Relaxed point defects in Hf2TiNb4C5 (P3m1)

Each is one defect in a periodic cell, named by the atoms that it adds and removes. Nearby atoms may have rearranged, and its site needn't be the most stable one. Unless it was free, the lattice is the bulk crystal's, which may come from another functional.

One C vacancy (C44Hf18Nb36Ti9), relaxed in r2SCAN:
107
Lattice="-9.5315 0 0 4.7658 -8.2546 0 0 0 17.7172" pbc="T T T"
Hf -3.178 -5.504 0.007
Hf 0 -5.503 0.004
Hf 3.178 -5.504 0.007
Hf -4.766 -2.752 0.013
Hf -1.588 -2.75 0.007
Hf 1.588 -2.75 0.007
Hf -6.356 0 0.007
Hf -3.176 0 0.007
Hf 0 0 0.006
C -3.178 -7.338 1.406
C 0 -7.337 1.408
C 3.178 -7.338 1.406
C -4.766 -4.587 1.407
C -1.589 -4.586 1.408
C 1.589 -4.586 1.408
C -6.356 -1.834 1.407
C -3.176 -1.834 1.407
C 0 -1.834 1.406
Nb -4.766 -6.42 2.593
Nb -1.588 -6.42 2.589
Nb 1.588 -6.42 2.589
Nb -6.354 -3.669 2.591
Nb -3.177 -3.669 2.591
Nb 0 -3.67 2.589
Nb -7.943 -0.917 2.593
Nb -4.766 -0.918 2.591
Nb -1.589 -0.917 2.593
Nb -1.583 -8.25 5.051
Nb 1.583 -8.25 5.051
Nb -3.171 -5.5 5.051
Nb 0 -5.503 5.065
Nb 3.171 -5.5 5.051
Nb -4.766 -2.752 5.065
Nb -1.588 -2.759 5.051
Nb 1.588 -2.759 5.051
Nb 0 0 5.066
C -3.179 -7.338 6.246
C 0 -7.337 6.241
C 3.179 -7.338 6.246
C -1.589 -4.586 6.241
C 1.589 -4.586 6.241
C 0 -1.833 6.246
C -4.766 -4.604 6.262
C -6.37 -1.825 6.262
C -3.161 -1.825 6.262
Hf -4.766 -6.379 7.618
Hf -7.907 -0.938 7.618
Hf -1.625 -0.938 7.618
Hf -1.593 -6.423 7.677
Hf 1.593 -6.423 7.677
Hf -6.353 -3.668 7.673
Hf -3.179 -3.668 7.673
Hf 0 -3.664 7.677
Hf -4.766 -0.919 7.673
C -6.347 -5.513 9.003
C -3.185 -5.513 9.003
C 0 -5.503 9.005
C -4.766 -2.752 9.002
C -7.948 -2.74 9.003
C -1.583 -2.74 9.003
C -6.367 -0.001 9.003
C -3.164 -0.001 9.003
Ti 0 -7.33 10.206
Ti -4.766 -4.602 10.188
Ti -1.582 -4.59 10.206
Ti 1.582 -4.59 10.206
Ti -6.369 -1.826 10.188
Ti -3.163 -1.826 10.188
Ti -3.082 -7.282 10.261
Ti 3.082 -7.282 10.261
Ti 0 -1.945 10.261
C -4.766 -6.431 11.482
C -1.599 -6.426 11.491
C 1.599 -6.426 11.491
C -6.357 -3.67 11.511
C -3.174 -3.67 11.511
C 0 -3.657 11.491
C -7.952 -0.912 11.482
C -4.766 -0.914 11.511
C -1.579 -0.912 11.482
Nb 0 0 12.625
Nb -6.349 -5.492 12.681
Nb -3.182 -5.492 12.681
Nb 0 -5.503 12.675
Nb -7.931 -2.752 12.681
Nb -4.766 -2.752 12.654
Nb -1.601 -2.752 12.681
Nb -6.348 -0.01 12.681
Nb -3.184 -0.01 12.681
Nb -3.178 -7.338 15.137
Nb 0 -7.337 15.143
Nb 3.178 -7.338 15.137
Nb -4.766 -4.583 15.144
Nb -1.588 -4.586 15.143
Nb 1.588 -4.586 15.143
Nb -6.352 -1.836 15.144
Nb -3.179 -1.836 15.144
Nb 0 -1.834 15.137
C -4.766 -6.421 16.324
C -1.591 -6.422 16.323
C 1.591 -6.422 16.323
C -6.354 -3.669 16.324
C -3.177 -3.669 16.324
C 0 -3.666 16.323
C -7.943 -0.917 16.324
C -4.766 -0.917 16.324
C -1.588 -0.917 16.324
